Relaxed surfaces of Ca2F2Te (P-3m1)

Miller indices refer to the conventional cell with roughly a = 4.1 Å, c = 7.1 Å. A slab's termination, or an adsorbate's site, needn't be the most stable one. Unless it was free, the lattice is the bulk crystal's, which may come from another functional.

A (01-11) slab (10 Ca, 10 F and 5 Te atoms), relaxed in r2SCAN:
25
Lattice="4.1595 0 0 -2.0797 7.8422 0 0 0 29.577" pbc="T T F"
F 2.08 4.419 7.893
Te 0 0.034 8.027
Ca 0 5.521 8.3
Ca 2.08 2.306 8.692
F 0 3.49 9.4
F 0 5.978 10.602
Ca 2.08 7.195 11.203
Te 2.08 1.602 11.621
Ca 0 3.956 11.748
F 2.08 5.207 12.35
F 2.08 7.661 13.957
Ca 2.08 0.97 14.636
Te 0 3.309 14.788
Ca 2.08 5.648 14.94
F 0 6.8 15.62
F 2.08 1.411 17.227
Ca 0 2.662 17.829
Te 2.08 5.016 17.955
Ca 0 7.266 18.374
F 0 0.641 18.975
F 0 3.128 20.177
Ca 2.08 4.313 20.885
Ca 0 1.098 21.276
Te 0 6.584 21.55
F 2.08 2.199 21.684
